Relaxed structures: Pnma PdSi(011) on Pnma PtSi(011)

1 cell of PdSi(011) on 1 of PtSi(011), with [100] along [100]; the film is strained by +0.2% and −1.3% in the plane and +0.5% along its normal. The learned potential PET-MAD placed the film on the substrate, for up to three pairs of terminations. DFT then relaxed up to 6 Å on each side of the interface, with the rest of the substrate held and the rest of the film rigid, and the same atoms of each slab alone.

The interface (16 Pd, 16 Pt and 32 Si atoms), relaxed in r2SCAN+rVV10:
64
Lattice="5.6106 0 0 0 6.9418 0 0 0 35.84" pbc="T T F"
Si 4.641 3.049 6.561
Si 3.775 6.523 6.566
Pt 2.801 1.65 7.375
Pt 5.607 5.12 7.378
Pt 5.565 1.035 7.613
Pt 2.845 4.506 7.608
Si 1.015 3.086 8.339
Si 1.785 6.557 8.343
Si 3.838 1.318 9.491
Si 4.578 4.788 9.494
Pt 2.805 3.368 10.361
Pt 5.609 6.839 10.364
Pt 0.022 2.785 10.625
Pt 2.782 6.256 10.623
Si 1.81 1.371 11.498
Si 0.995 4.842 11.498
Si 3.809 3.113 12.549
Si 4.608 6.585 12.551
Pt 5.583 1.706 13.372
Pt 2.834 5.177 13.371
Pt 2.775 1.13 13.726
Pt 0.032 4.601 13.727
Si 1.808 3.196 14.572
Si 1 6.667 14.572
Si 4.613 1.473 15.604
Si 3.806 4.944 15.603
Pt 2.839 0.073 16.422
Pt 5.581 3.543 16.422
Pt 2.777 2.971 16.811
Pt 0.033 6.442 16.811
Si 0.998 1.564 17.625
Si 1.812 5.035 17.625
Si 4.621 3.218 18.658
Si 3.8 6.688 18.658
Pd 2.802 1.826 19.462
Pd 0.009 5.297 19.462
Pd 5.604 1.222 19.817
Pd 2.818 4.693 19.817
Si 0.983 3.296 20.632
Si 1.829 6.767 20.632
Si 3.796 1.39 21.672
Si 4.626 4.861 21.671
Pd 2.786 3.467 22.443
Pd 0.026 6.938 22.443
Pd 5.588 2.856 22.828
Pd 2.835 6.327 22.828
Si 1.808 1.458 23.596
Si 1.005 4.929 23.598
Si 3.786 3.035 24.668
Si 4.637 6.504 24.667
Pd 0.013 1.643 25.456
Pd 2.8 5.113 25.456
Pd 2.839 1.004 25.769
Pd 5.587 4.476 25.773
Si 1.819 3.093 26.549
Si 0.993 6.566 26.553
Si 4.619 1.081 27.715
Si 3.809 4.558 27.717
Pd 0.073 3.156 28.34
Pd 2.74 6.627 28.337
Pd 2.807 2.467 28.62
Pd 0.012 5.936 28.629
Si 0.945 1.103 29.379
Si 1.877 4.572 29.382

The strained slab of Pnma PdSi(011) alone (16 Pd and 16 Si atoms), relaxed in r2SCAN+rVV10:
32
Lattice="5.6106 0 0 0 6.9418 0 0 0 24" pbc="T T F"
Si 4.669 3.304 6.644
Si 3.765 6.776 6.644
Pd 2.834 1.919 7.503
Pd 5.599 5.39 7.503
Pd 5.56 1.226 7.719
Pd 2.873 4.697 7.719
Si 1.005 3.296 8.354
Si 1.818 6.767 8.354
Si 3.835 1.28 9.556
Si 4.598 4.75 9.555
Pd 2.785 3.348 10.339
Pd 0.037 6.819 10.338
Pd 5.602 2.741 10.637
Pd 2.831 6.212 10.636
Si 1.808 1.329 11.441
Si 1.014 4.8 11.443
Si 3.791 2.895 12.525
Si 4.642 6.364 12.524
Pd 0.018 1.502 13.313
Pd 2.805 4.972 13.313
Pd 2.844 0.864 13.626
Pd 5.591 4.335 13.631
Si 1.824 2.953 14.406
Si 0.998 6.426 14.41
Si 4.623 0.941 15.572
Si 3.814 4.418 15.575
Pd 0.078 3.015 16.197
Pd 2.745 6.487 16.194
Pd 2.812 2.326 16.477
Pd 0.017 5.796 16.487
Si 0.95 0.963 17.236
Si 1.881 4.431 17.239
